Relaxed structures from a DFT study of the aqueous equilibrium [Sb(OH)2(H2O)2]⁺ ⇌ [Sb(OH)3] + H2O + H⁺

They can include metastable forms and fragments. Learned potentials proposed many of the starting structures.

A dissolved species (6 H, 4 O and 1 Sb atoms, charge +1, singlet), relaxed in B3LYP-D4 in a continuum of water:
11
pbc="F F F"
Sb -0.079 0.826 -0.243
O -1.439 -0.574 -0.651
O -1.088 1.192 1.851
O 1.125 -0.095 -2.085
O 1.054 -0.312 0.949
H -1.265 -1.403 -0.171
H -1.925 1.684 1.782
H -1.298 0.374 2.337
H 1.168 -1.068 -2.078
H 2.049 0.211 -2.134
H 1.698 -0.835 0.443

A dissolved species (4 H, 3 O and 1 Sb atoms, charge +1, singlet), relaxed in B3LYP-D4 in a continuum of water:
8
pbc="F F F"
Sb 1.192 -0.434 -0.451
O -0.414 -0.887 -1.512
O 0.293 1.503 0.278
O 0.635 -1.28 1.247
H 0.461 2.265 -0.309
H -1.178 -1.157 -0.972
H -0.316 -1.482 1.299
H -0.673 1.473 0.42

A dissolved species (6 H, 4 O and 1 Sb atoms, charge +1, singlet), relaxed in B3LYP-D4 in a continuum of water:
11
pbc="F F F"
Sb -0.372 -0.689 -0.116
O -0.468 0.596 1.408
O 1.449 -1.753 0.919
O -1.687 0.911 -1.318
O 1.173 0.185 -1.033
H 0.876 0.856 -1.67
H 0.24 1.263 1.371
H 1.182 -2.311 1.672
H -2.072 1.578 -0.721
H -2.441 0.504 -1.78
H 2.121 -1.139 1.268

A dissolved species (6 H, 4 O and 1 Sb atoms, charge +1, singlet), relaxed in B3LYP-D4 in a continuum of water:
11
pbc="F F F"
Sb -0.747 -0.068 -0.431
O 0.675 -1.41 -0.048
O -1.601 -0.799 1.674
O 0.099 1.478 0.496
O 0.554 0.71 -2.284
H 1.514 -1.003 0.23
H -0.946 -0.75 2.392
H -2.366 -0.278 1.978
H 0.8 1.205 1.114
H 0.517 0.11 -3.049
H 1.5 0.805 -2.071

A dissolved species (6 H, 4 O and 1 Sb atoms, charge +1, singlet), relaxed in B3LYP-D4 in a continuum of water:
11
pbc="F F F"
Sb 0.448 -0.118 -0.624
O -0.289 1.653 -0.112
O -0.381 -0.989 0.967
O 2.265 0.501 0.809
O -1.649 -0.632 -1.66
H -0.881 1.606 0.66
H -0.246 -1.952 0.967
H 2.949 -0.189 0.874
H 1.98 0.675 1.724
H -2.416 -0.398 -1.105
H -1.779 -0.157 -2.5

A dissolved species (6 H, 4 O and 1 Sb atoms, charge +1, singlet), relaxed in B3LYP-D4 in a continuum of water:
11
pbc="F F F"
Sb 0.417 -0.117 -0.634
O -0.548 1.255 0.446
O -0.069 -1.557 0.643
O 2.255 0.418 0.803
O -1.697 -0.614 -1.646
H -0.502 2.137 0.037
H -0.561 -1.23 1.417
H 2.986 -0.221 0.737
H 2.009 0.437 1.746
H -2.45 -0.382 -1.073
H -1.839 -0.125 -2.476

A dissolved species (6 H, 4 O and 1 Sb atoms, charge +1, singlet), relaxed in B3LYP-D4 in a continuum of water:
11
pbc="F F F"
Sb -0.447 0.603 0.185
O -1.558 -0.908 1.686
O 0.713 1.711 -1.586
O -1.125 -0.609 -1.231
O 1.195 -0.504 0.425
H -1.26 -1.829 1.585
H 1.783 -0.132 1.104
H -0.476 -1.288 -1.486
H -1.404 -0.684 2.621
H 1.205 2.493 -1.277
H 1.373 1.145 -2.025

A dissolved species with 12 outer waters (30 H, 16 O and 1 Sb atoms, charge +1, singlet), relaxed in B3LYP-D4 in a continuum of water:
47
pbc="F F F"
Sb -1.376 -0.951 1.561
O -0.814 0.925 2.058
O 0.593 -1.736 2.479
O -2.999 0.055 0.178
O -0.314 -1.112 -0.109
H -0.195 -0.27 -0.621
H 0.062 1.19 1.673
H 0.68 -1.507 3.452
H -2.948 1.042 0.268
H -2.858 -0.142 -0.796
H 1.404 -1.383 2.018
O -1.918 2.393 -2.723
H -1.776 2.817 -3.584
H -2.455 3.022 -2.215
O 0.694 -1.074 5.059
H 0.245 -0.188 5.043
H 1.59 -0.901 5.384
O 2.702 -0.736 1.113
H 3.547 -0.689 1.585
H 2.396 0.201 1.011
O 2.853 -1.937 -1.438
H 2.093 -2.56 -1.422
H 2.834 -1.507 -0.553
O -0.69 1.249 4.756
H -0.738 1.206 3.766
H -0.21 2.068 4.954
O 1.494 1.667 0.809
H 1.1 1.64 -0.103
H 1.883 2.547 0.923
O -2.526 2.655 0.828
H -1.833 2.175 1.346
H -2.036 3.149 0.152
O 0.399 -3.285 -1.447
H 0.07 -2.55 -0.861
H 0.142 -4.114 -1.016
O -2.729 -0.29 -2.462
H -2.497 0.639 -2.673
H -1.976 -0.825 -2.817
O 1.74 -0.27 -3.273
H 2.243 -0.848 -2.637
H 2.386 0.058 -3.916
O -0.643 -1.766 -3.569
H 0.155 -1.195 -3.609
H -0.386 -2.456 -2.921
O 0.269 1.168 -1.5
H 0.813 0.775 -2.225
H -0.471 1.653 -1.926

A dissolved species with 12 outer waters (30 H, 16 O and 1 Sb atoms, charge +1, singlet), relaxed in B3LYP-D4 in a continuum of water:
47
pbc="F F F"
Sb -1.455 -1.201 0.9
O -1.207 0.58 1.778
O 0.755 -1.729 1.596
O -3.397 -0.257 0.065
O -0.604 -0.844 -0.862
H -0.453 0.109 -1.105
H -0.431 1.105 1.455
H 0.796 -1.763 2.598
H -3.448 0.731 0.219
H -3.461 -0.348 -0.929
H 1.461 -1.088 1.302
O -1.018 0.296 4.465
H -0.664 1.114 4.846
H -1.098 0.471 3.49
O 2.673 -0.017 0.777
H 2.943 -0.253 -0.151
H 3.481 -0.045 1.31
O 2.08 1.347 -3.274
H 2.559 0.634 -2.784
H 2.696 2.095 -3.301
O 1.397 -4.12 0.329
H 2.288 -4.398 0.592
H 1.207 -3.321 0.872
O 1.218 -2.52 -1.961
H 0.519 -1.921 -1.595
H 1.355 -3.178 -1.242
O 0.793 -1.716 4.255
H 0.132 -0.997 4.435
H 0.415 -2.518 4.648
O 0.932 2.05 0.895
H 1.676 1.396 0.898
H 1.24 2.828 1.383
O -2.54 2.38 -2.347
H -2.578 3.096 -2.998
H -1.577 2.227 -2.149
O -0.058 1.709 -1.619
H 0.313 2.013 -0.758
H 0.713 1.639 -2.238
O -3.573 2.419 0.197
H -3.218 2.556 -0.714
H -2.896 2.783 0.788
O -3.559 -0.165 -2.617
H -2.899 -0.721 -3.059
H -3.194 0.752 -2.666
O 3.159 -0.699 -1.793
H 4.025 -1.063 -2.032
H 2.501 -1.446 -1.9

A dissolved species with 12 outer waters (32 H, 17 O and 1 Sb atoms, charge +1, singlet), relaxed in B3LYP-D4 in a continuum of water:
50
pbc="F F F"
Sb -0.31 -0.326 1.493
O -0.191 1.384 2.603
O 1.743 -0.837 2.292
O -2.298 0.432 0.238
O 0.695 0.572 -0.002
H 0.157 0.67 -0.822
H 0.368 2.058 2.181
H 2.385 -0.068 2.36
H -2.747 1.27 0.575
H -2.026 0.596 -0.697
H 2.171 -1.537 1.702
O 0 -2.428 -0.261
H -0.09 -2.216 -1.22
H -0.764 -3.013 -0.029
O -0.12 -1.747 -2.939
H 0.83 -1.722 -3.237
H -0.579 -2.345 -3.548
O -1.048 0.658 -2.166
H -1.086 1.323 -2.869
H -0.775 -0.196 -2.589
O 3.947 -1.268 -1.346
H 4.908 -1.369 -1.423
H 3.795 -0.343 -1.02
O -3.539 2.558 1.179
H -3.19 2.627 2.102
H -3.226 3.37 0.718
O -2.177 -3.864 0.531
H -2.501 -4.529 -0.095
H -2.863 -3.149 0.53
O 3.506 1.156 2.373
H 3.523 1.315 1.397
H 3.134 1.965 2.758
O 2.484 -1.669 -3.632
H 3.043 -1.504 -2.833
H 2.693 -0.944 -4.241
O 2.575 -2.691 0.614
H 3.119 -2.245 -0.075
H 1.667 -2.733 0.226
O -3.922 -1.762 0.607
H -3.381 -0.956 0.422
H -4.606 -1.771 -0.079
O -2.363 2.581 3.663
H -1.553 2.108 3.333
H -2.772 1.974 4.297
O -2.673 4.836 -0.175
H -3.083 4.901 -1.052
H -1.72 4.816 -0.356
O 3.251 1.152 -0.34
H 3.336 1.938 -0.901
H 2.271 0.976 -0.251

A dissolved species with 12 outer waters (32 H, 17 O and 1 Sb atoms, charge +1, singlet), relaxed in B3LYP-D4 in a continuum of water:
50
pbc="F F F"
Sb -0.584 0.132 0.394
O -0.12 1.613 1.734
O 0.741 -1.348 1.878
O -1.392 1.687 -1.046
O 1.168 0.348 -0.568
H 1.767 0.963 -0.081
H 0.743 2.037 1.523
H 1.507 -0.879 2.247
H -1.479 2.632 -0.717
H -0.908 1.72 -1.924
H 1.111 -2.078 1.298
O -1.101 -1.274 -1.849
H -0.526 -1.138 -2.637
H -0.985 -2.214 -1.575
O 2.533 2.106 1.052
H 2.924 1.668 1.852
H 3.096 2.866 0.845
O 3.282 0.839 3.334
H 3.586 -0.074 3.217
H 2.379 0.765 3.735
O -3.075 -2.861 0.776
H -3.804 -3.473 0.961
H -3.434 -2.219 0.113
O 2.422 -1.588 -1.86
H 2.017 -0.834 -1.342
H 3.372 -1.401 -1.903
O -1.003 -3.784 -0.708
H -1.249 -4.585 -1.195
H -1.777 -3.565 -0.125
O 0.685 0.839 4.232
H 0.301 1.063 3.347
H 0.355 -0.051 4.428
O -3.758 -1.032 -1.176
H -2.862 -1.05 -1.586
H -4.356 -1.38 -1.855
O 0.732 -0.802 -3.853
H 0.767 -1.268 -4.702
H 1.476 -1.151 -3.303
O -0.173 1.765 -3.417
H 0.579 2.376 -3.404
H 0.216 0.882 -3.622
O 1.542 -3.273 0.21
H 1.932 -2.777 -0.545
H 0.652 -3.548 -0.112
O -1.765 4.185 -0.213
H -0.987 4.748 -0.349
H -1.836 4.074 0.77
O -1.929 3.486 2.407
H -1.248 2.781 2.24
H -1.535 4.072 3.071
